Relaxed structures from a DFT study of acetic acid adsorbed on bare Mo(110)

They can include metastable forms and reference structures, such as a clean host or a free molecule. Learned potentials proposed many of the starting structures, and made any amorphous part.

A slab (C2H4Mo64O2), relaxed in r2SCAN+rVV10 with the first 32 atoms held:
72
Lattice="10.8912 0 0 -3.6304 10.2683 0 0 0 28" pbc="T T F"
Mo 0.908 1.284 5
Mo 3.63 1.284 5
Mo 6.353 1.284 5
Mo 9.076 1.284 5
Mo 0 3.851 5
Mo 2.723 3.851 5
Mo 5.446 3.851 5
Mo 8.168 3.851 5
Mo -0.908 6.418 5
Mo 1.815 6.418 5
Mo 4.538 6.418 5
Mo 7.261 6.418 5
Mo -1.815 8.985 5
Mo 0.908 8.985 5
Mo 3.63 8.985 5
Mo 6.353 8.985 5
Mo 0 0 7.223
Mo 2.723 0 7.223
Mo 5.446 0 7.223
Mo 8.168 0 7.223
Mo -0.908 2.567 7.223
Mo 1.815 2.567 7.223
Mo 4.538 2.567 7.223
Mo 7.261 2.567 7.223
Mo -1.815 5.134 7.223
Mo 0.908 5.134 7.223
Mo 3.63 5.134 7.223
Mo 6.353 5.134 7.223
Mo -2.723 7.701 7.223
Mo 0 7.701 7.223
Mo 2.723 7.701 7.223
Mo 5.446 7.701 7.223
Mo 3.625 1.263 9.429
Mo 9.067 1.291 9.447
Mo 0.003 3.853 9.445
Mo 1.818 6.416 9.443
Mo 7.272 6.441 9.417
Mo 0.91 1.284 9.455
Mo 6.354 1.283 9.465
Mo 2.734 3.847 9.469
Mo 5.448 3.835 9.462
Mo 8.158 3.856 9.47
Mo -0.904 6.415 9.458
Mo 4.543 6.405 9.463
Mo -1.814 8.987 9.458
Mo 0.909 8.984 9.457
Mo 3.631 8.982 9.451
Mo 6.352 8.985 9.451
Mo 5.423 0.012 11.583
Mo 8.157 0.004 11.588
Mo 4.546 2.521 11.619
Mo -0.913 2.586 11.591
Mo 1.798 2.557 11.572
Mo -1.805 5.139 11.577
Mo 0.937 5.119 11.594
Mo 3.571 5.18 11.641
Mo -2.725 7.704 11.579
Mo 0.004 7.701 11.584
Mo 2.748 7.681 11.587
Mo 5.461 7.698 11.586
Mo -3.625 10.26 11.583
Mo -0.902 10.267 11.587
Mo 7.352 2.502 11.689
Mo 6.377 5.18 11.653
O 4.85 4.083 13.042
C 6.103 4.379 13.639
O 6.723 3.068 13.813
H 7.563 3.204 14.278
H 5.388 5.999 14.809
C 5.966 5.086 14.952
H 6.95 5.372 15.327
H 5.463 4.446 15.685

A slab (C2H4Mo64O2), relaxed in r2SCAN+rVV10 with the first 32 atoms held:
72
Lattice="10.8912 0 0 -3.6304 10.2683 0 0 0 28" pbc="T T F"
Mo 0.908 1.284 5
Mo 3.63 1.284 5
Mo 6.353 1.284 5
Mo 9.076 1.284 5
Mo 0 3.851 5
Mo 2.723 3.851 5
Mo 5.446 3.851 5
Mo 8.168 3.851 5
Mo -0.908 6.418 5
Mo 1.815 6.418 5
Mo 4.538 6.418 5
Mo 7.261 6.418 5
Mo -1.815 8.985 5
Mo 0.908 8.985 5
Mo 3.63 8.985 5
Mo 6.353 8.985 5
Mo 0 0 7.223
Mo 2.723 0 7.223
Mo 5.446 0 7.223
Mo 8.168 0 7.223
Mo -0.908 2.567 7.223
Mo 1.815 2.567 7.223
Mo 4.538 2.567 7.223
Mo 7.261 2.567 7.223
Mo -1.815 5.134 7.223
Mo 0.908 5.134 7.223
Mo 3.63 5.134 7.223
Mo 6.353 5.134 7.223
Mo -2.723 7.701 7.223
Mo 0 7.701 7.223
Mo 2.723 7.701 7.223
Mo 5.446 7.701 7.223
Mo -0.011 3.827 9.417
Mo 5.443 3.852 9.443
Mo 7.258 6.415 9.445
Mo -1.806 8.977 9.447
Mo 3.636 9.005 9.429
Mo 0.909 1.283 9.451
Mo 3.63 1.286 9.451
Mo 6.352 1.284 9.458
Mo 9.075 1.281 9.458
Mo 2.717 3.863 9.463
Mo 8.165 3.853 9.458
Mo -0.897 6.412 9.47
Mo 1.813 6.433 9.462
Mo 4.526 6.421 9.469
Mo 0.907 8.986 9.465
Mo 6.351 8.985 9.455
Mo 8.163 0.001 11.587
Mo 10.886 0.008 11.583
Mo -0.906 2.564 11.579
Mo 1.8 2.57 11.586
Mo 4.513 2.587 11.587
Mo 7.256 2.567 11.584
Mo 3.69 5.088 11.642
Mo 6.324 5.15 11.593
Mo 9.066 5.13 11.577
Mo 2.715 7.747 11.619
Mo 5.463 7.711 11.572
Mo 8.173 7.682 11.591
Mo -0.896 10.264 11.588
Mo 1.838 10.256 11.583
Mo 0.884 5.088 11.652
Mo -0.092 7.767 11.689
O 2.411 6.186 13.044
C 1.155 5.892 13.638
O 0.538 7.203 13.812
H -0.3 7.071 14.279
H 1.869 4.273 14.811
C 1.288 5.185 14.951
H 0.304 4.896 15.323
H 1.787 5.826 15.686

A slab (C2H4Mo64O2), relaxed in r2SCAN+rVV10 with the first 32 atoms held:
72
Lattice="10.8912 0 0 -3.6304 10.2683 0 0 0 28" pbc="T T F"
Mo 0.908 1.284 5
Mo 3.63 1.284 5
Mo 6.353 1.284 5
Mo 9.076 1.284 5
Mo 0 3.851 5
Mo 2.723 3.851 5
Mo 5.446 3.851 5
Mo 8.168 3.851 5
Mo -0.908 6.418 5
Mo 1.815 6.418 5
Mo 4.538 6.418 5
Mo 7.261 6.418 5
Mo -1.815 8.985 5
Mo 0.908 8.985 5
Mo 3.63 8.985 5
Mo 6.353 8.985 5
Mo 0 0 7.223
Mo 2.723 0 7.223
Mo 5.446 0 7.223
Mo 8.168 0 7.223
Mo -0.908 2.567 7.223
Mo 1.815 2.567 7.223
Mo 4.538 2.567 7.223
Mo 7.261 2.567 7.223
Mo -1.815 5.134 7.223
Mo 0.908 5.134 7.223
Mo 3.63 5.134 7.223
Mo 6.353 5.134 7.223
Mo -2.723 7.701 7.223
Mo 0 7.701 7.223
Mo 2.723 7.701 7.223
Mo 5.446 7.701 7.223
Mo 3.635 1.281 9.44
Mo 5.443 3.855 9.449
Mo 0.902 8.989 9.439
Mo 0.907 1.283 9.457
Mo 6.355 1.284 9.452
Mo 9.077 1.285 9.458
Mo -0.01 3.853 9.455
Mo 2.717 3.855 9.457
Mo 8.168 3.853 9.456
Mo -0.903 6.411 9.454
Mo 1.815 6.409 9.463
Mo 4.55 6.415 9.452
Mo 7.262 6.416 9.454
Mo -1.818 8.985 9.45
Mo 3.63 8.986 9.458
Mo 6.353 8.985 9.456
Mo 1.808 2.527 11.545
Mo 2.726 7.757 11.537
Mo 5.433 0.016 11.591
Mo 8.184 0.003 11.593
Mo 4.54 2.555 11.587
Mo 7.258 2.573 11.587
Mo 9.979 2.568 11.594
Mo -1.793 5.131 11.594
Mo 3.661 5.077 11.633
Mo 6.321 5.138 11.604
Mo 0.886 5.188 11.65
Mo -0.005 7.719 11.585
Mo 5.451 7.697 11.598
Mo 8.169 7.694 11.589
Mo -0.897 10.254 11.588
Mo 7.245 10.262 11.591
O 2.338 5.226 13.4
H 4.396 5.752 14.207
C 2.566 5.521 14.595
O 3.784 5.769 14.995
H 0.763 4.83 15.435
H 0.936 6.577 15.361
C 1.472 5.646 15.576
H 1.853 5.67 16.593

A slab (Mo64), relaxed in r2SCAN+rVV10 with the first 32 atoms held:
64
Lattice="10.8912 0 0 -3.6304 10.2683 0 0 0 24" pbc="T T F"
Mo 0.908 1.284 5
Mo 3.63 1.284 5
Mo 6.353 1.284 5
Mo 9.076 1.284 5
Mo 0 3.851 5
Mo 2.723 3.851 5
Mo 5.446 3.851 5
Mo 8.168 3.851 5
Mo -0.908 6.418 5
Mo 1.815 6.418 5
Mo 4.538 6.418 5
Mo 7.261 6.418 5
Mo -1.815 8.985 5
Mo 0.908 8.985 5
Mo 3.63 8.985 5
Mo 6.353 8.985 5
Mo 0 0 7.223
Mo 2.723 0 7.223
Mo 5.446 0 7.223
Mo 8.168 0 7.223
Mo -0.908 2.567 7.223
Mo 1.815 2.567 7.223
Mo 4.538 2.567 7.223
Mo 7.261 2.567 7.223
Mo -1.815 5.134 7.223
Mo 0.908 5.134 7.223
Mo 3.63 5.134 7.223
Mo 6.353 5.134 7.223
Mo -2.723 7.701 7.223
Mo 0 7.701 7.223
Mo 2.723 7.701 7.223
Mo 5.446 7.701 7.223
Mo 0.907 1.283 9.454
Mo 3.63 1.284 9.454
Mo 6.353 1.284 9.454
Mo 9.076 1.283 9.454
Mo 0 3.851 9.454
Mo 2.723 3.851 9.454
Mo 5.445 3.851 9.455
Mo 8.168 3.851 9.454
Mo -0.908 6.418 9.454
Mo 1.815 6.418 9.455
Mo 4.538 6.418 9.455
Mo 7.261 6.418 9.455
Mo -1.815 8.985 9.454
Mo 0.907 8.985 9.454
Mo 3.63 8.985 9.454
Mo 6.353 8.985 9.454
Mo 0 0 11.586
Mo 2.723 0 11.586
Mo 5.445 0 11.586
Mo 8.168 0 11.586
Mo -0.908 2.567 11.586
Mo 1.815 2.567 11.586
Mo 4.538 2.567 11.586
Mo 7.261 2.567 11.586
Mo -1.815 5.134 11.586
Mo 0.907 5.134 11.586
Mo 3.63 5.134 11.586
Mo 6.353 5.134 11.586
Mo -2.723 7.701 11.586
Mo -0.001 7.702 11.586
Mo 2.722 7.701 11.586
Mo 5.445 7.701 11.586

A slab (C2H4Mo64O2), relaxed in rev-vdW-DF2 with the first 32 atoms held:
72
Lattice="10.9054 0 0 -3.6351 10.2817 0 0 0 28.0364" pbc="T T F"
Mo 0.909 1.286 5.007
Mo 3.635 1.286 5.007
Mo 6.361 1.286 5.007
Mo 9.088 1.286 5.007
Mo 0 3.856 5.007
Mo 2.727 3.856 5.007
Mo 5.453 3.856 5.007
Mo 8.179 3.856 5.007
Mo -0.909 6.426 5.007
Mo 1.817 6.426 5.007
Mo 4.544 6.426 5.007
Mo 7.27 6.426 5.007
Mo -1.817 8.997 5.007
Mo 0.909 8.997 5.007
Mo 3.635 8.997 5.007
Mo 6.361 8.997 5.007
Mo 0 0 7.232
Mo 2.727 0 7.232
Mo 5.453 0 7.232
Mo 8.179 0 7.232
Mo -0.909 2.57 7.232
Mo 1.817 2.57 7.232
Mo 4.544 2.57 7.232
Mo 7.27 2.57 7.232
Mo -1.817 5.141 7.232
Mo 0.909 5.141 7.232
Mo 3.635 5.141 7.232
Mo 6.361 5.141 7.232
Mo -2.727 7.711 7.232
Mo 0 7.711 7.232
Mo 2.727 7.711 7.232
Mo 5.453 7.711 7.232
Mo 2.717 3.827 9.437
Mo 6.383 9.031 9.409
Mo 0.911 1.289 9.467
Mo 3.638 1.279 9.464
Mo 6.361 1.282 9.464
Mo 9.083 1.287 9.464
Mo -0.005 3.855 9.467
Mo 5.449 3.858 9.479
Mo 8.159 3.868 9.465
Mo -0.907 6.428 9.455
Mo 1.832 6.419 9.477
Mo 4.549 6.415 9.489
Mo 7.26 6.429 9.473
Mo -1.813 8.994 9.463
Mo 0.923 8.99 9.461
Mo 3.644 8.986 9.477
Mo 0.001 0.014 11.583
Mo 8.183 0.001 11.6
Mo 1.82 2.559 11.596
Mo 4.521 2.566 11.601
Mo 7.245 2.585 11.602
Mo 9.994 2.558 11.596
Mo 0.872 5.114 11.579
Mo 3.611 5.078 11.621
Mo 9.063 5.162 11.596
Mo -2.721 7.723 11.59
Mo 0.033 7.687 11.596
Mo 5.52 7.765 11.612
Mo -0.901 10.276 11.592
Mo 1.844 10.259 11.601
Mo 6.411 5.098 11.733
Mo 2.684 7.696 11.68
O 3.644 6.507 13.214
C 4.966 6.912 13.58
O 5.753 5.678 13.778
H 5.236 5.026 14.306
H 4.327 8.583 14.767
C 4.948 7.684 14.876
H 5.967 7.989 15.146
H 4.526 7.061 15.688

A slab (C2H4Mo64O2), relaxed in vdW-DF2 with the first 32 atoms held:
72
Lattice="11.1831 0 0 -3.7277 10.5435 0 0 0 28.7504" pbc="T T F"
Mo 0.932 1.318 5.134
Mo 3.727 1.318 5.134
Mo 6.523 1.318 5.134
Mo 9.319 1.318 5.134
Mo 0 3.954 5.134
Mo 2.796 3.954 5.134
Mo 5.592 3.954 5.134
Mo 8.387 3.954 5.134
Mo -0.932 6.59 5.134
Mo 1.864 6.59 5.134
Mo 4.66 6.59 5.134
Mo 7.456 6.59 5.134
Mo -1.864 9.226 5.134
Mo 0.932 9.226 5.134
Mo 3.727 9.226 5.134
Mo 6.523 9.226 5.134
Mo 0 0 7.417
Mo 2.796 0 7.417
Mo 5.592 0 7.417
Mo 8.387 0 7.417
Mo -0.932 2.636 7.417
Mo 1.864 2.636 7.417
Mo 4.66 2.636 7.417
Mo 7.456 2.636 7.417
Mo -1.864 5.272 7.417
Mo 0.932 5.272 7.417
Mo 3.727 5.272 7.417
Mo 6.523 5.272 7.417
Mo -2.796 7.907 7.417
Mo 0 7.907 7.417
Mo 2.796 7.907 7.417
Mo 5.592 7.907 7.417
Mo 6.549 9.263 9.644
Mo 0.936 1.325 9.709
Mo 3.731 1.311 9.709
Mo 6.523 1.315 9.709
Mo 9.315 1.32 9.707
Mo 2.788 3.926 9.679
Mo -0.004 3.953 9.711
Mo 5.587 3.957 9.726
Mo 8.366 3.968 9.707
Mo -0.93 6.593 9.699
Mo 1.879 6.583 9.723
Mo 4.668 6.581 9.748
Mo 7.442 6.593 9.722
Mo -1.859 9.223 9.707
Mo 0.948 9.219 9.701
Mo 3.741 9.211 9.726
Mo 0.003 0.019 11.881
Mo 1.864 2.62 11.893
Mo 4.626 2.634 11.896
Mo 10.248 2.618 11.893
Mo 7.426 2.656 11.901
Mo 0.89 5.234 11.873
Mo 3.693 5.185 11.926
Mo 9.292 5.295 11.894
Mo -2.802 7.927 11.883
Mo 0.04 7.881 11.893
Mo 5.679 7.986 11.935
Mo -0.924 10.534 11.888
Mo 1.897 10.517 11.898
Mo 4.672 10.538 11.894
Mo 6.595 5.206 12.039
Mo 2.723 7.903 11.981
O 3.736 6.677 13.53
C 5.057 7.117 13.928
O 5.891 5.862 14.122
H 5.409 5.226 14.692
H 4.365 8.726 15.178
C 4.997 7.841 15.262
H 5.997 8.152 15.565
H 4.574 7.186 16.036

A slab (Mo64), relaxed in vdW-DF2 with the first 32 atoms held:
64
Lattice="11.1831 0 0 -3.7277 10.5435 0 0 0 28.7504" pbc="T T F"
Mo 0.932 1.318 5.134
Mo 3.727 1.318 5.134
Mo 6.523 1.318 5.134
Mo 9.319 1.318 5.134
Mo 0 3.954 5.134
Mo 2.796 3.954 5.134
Mo 5.592 3.954 5.134
Mo 8.387 3.954 5.134
Mo -0.932 6.59 5.134
Mo 1.864 6.59 5.134
Mo 4.66 6.59 5.134
Mo 7.456 6.59 5.134
Mo -1.864 9.226 5.134
Mo 0.932 9.226 5.134
Mo 3.727 9.226 5.134
Mo 6.523 9.226 5.134
Mo 0 0 7.417
Mo 2.796 0 7.417
Mo 5.592 0 7.417
Mo 8.387 0 7.417
Mo -0.932 2.636 7.417
Mo 1.864 2.636 7.417
Mo 4.66 2.636 7.417
Mo 7.456 2.636 7.417
Mo -1.864 5.272 7.417
Mo 0.932 5.272 7.417
Mo 3.727 5.272 7.417
Mo 6.523 5.272 7.417
Mo -2.796 7.907 7.417
Mo 0 7.907 7.417
Mo 2.796 7.907 7.417
Mo 5.592 7.907 7.417
Mo 0.932 1.318 9.71
Mo 3.728 1.318 9.71
Mo 6.524 1.318 9.71
Mo 9.319 1.317 9.71
Mo 0 3.954 9.71
Mo 2.796 3.954 9.71
Mo 5.591 3.954 9.71
Mo 8.387 3.954 9.71
Mo -0.932 6.59 9.71
Mo 1.864 6.59 9.71
Mo 4.66 6.59 9.71
Mo 7.455 6.589 9.71
Mo -1.864 9.225 9.71
Mo 0.932 9.226 9.71
Mo 3.728 9.225 9.71
Mo 6.524 9.226 9.71
Mo 0 0.001 11.896
Mo 2.796 -0.001 11.896
Mo 5.592 0 11.896
Mo 8.387 0 11.896
Mo -0.932 2.636 11.896
Mo 1.864 2.636 11.896
Mo 4.659 2.635 11.896
Mo 7.456 2.636 11.896
Mo -1.864 5.272 11.896
Mo 0.932 5.271 11.896
Mo 3.728 5.272 11.896
Mo 6.523 5.271 11.896
Mo -2.796 7.907 11.896
Mo 0 7.908 11.896
Mo 2.796 7.907 11.896
Mo 5.592 7.908 11.896
